Cd4SSe2Te (P-4m2)

Cd4SSe2Te was modelled from Mg4SSe2Te (P-4m2; itself a constructed crystal) by replacing Mg by Cd.

VASP relaxed the cell in r2SCAN, with PBE PAW potentials (S, Se, Cd, Te), a 450 eV cutoff, Gaussian smearing of 0.02 eV. That geometry also served for the hybrid HSE06 (VASP).

Computing times, on virtual CPUs of a shared Intel Xeon server
Method | k-points | One run
r2SCAN (VASP) | 5×5×2 | not given
MS2 (GPAW) | 5×5×2 | 2.3 min on 2 CPUs
mBEEF (VASP) | 5×5×2 | not given
PBE0 (VASP) | 3×3×1 | not given
HSE06 (VASP) | 3×3×1 | not given
One run is the wall time to compute the 8-atom cell from scratch, at fixed geometry with those k-points, plus any analysis of its bands, orbitals and charges, which differs between methods.

Spin-orbit coupling is left out of the properties listed below, though the crystal holds Te. The formation energy's elemental references include the S8 molecule. The thermal expansion is from quasi-harmonic theory to first order, for the perfect crystal. Against 74 measured crystals, r2SCAN's mean coefficient was typically 10% off, and one time in ten 30% or more. PBEsol's was no worse, at 9% and 21%. The phonons were computed in supercells, with k-meshes of their own. The learned potential's expansion is only a rough guide: typically 10% off PBEsol's, and at times a third or more.

data_Cd4SSe2Te
_symmetry_space_group_name_H-M 'P-4m2'
_symmetry_Int_Tables_number 115
_cell_length_a 4.391
_cell_length_b 4.391
_cell_length_c 12.227
_cell_angle_alpha 90
_cell_angle_beta 90
_cell_angle_gamma 90
loop_
_atom_site_label
_atom_site_fract_x
_atom_site_fract_y
_atom_site_fract_z
Cd1 0 0.5 0.1426
Cd2 0.5 0 0.3896
S1 0 0 0.5
Se1 0.5 0.5 0.2665
Te1 0 0 0

Band gap (eV): r2SCAN gives 0.93, HSE06 gives 1.40
Formation energy (eV/atom): r2SCAN gives −0.698
Volume per atom (Å³): r2SCAN gives 29.47
Mean linear thermal expansion coefficient at 300 K (10⁻⁶/K): r2SCAN gives 5.07

In r2SCAN the gap is direct; the valence edge is mainly Te p and Se p. PBE0 typically makes a semiconductor's gap 0.5 eV too wide. The hybrid PBE0 in the program VASP disagrees on the band gap, giving 2.05 eV. LDA in the program Quantum ESPRESSO disagrees on the band gap, giving 0.32 eV.

At 0 K, r2SCAN finds no imaginary vibration at the zone centre.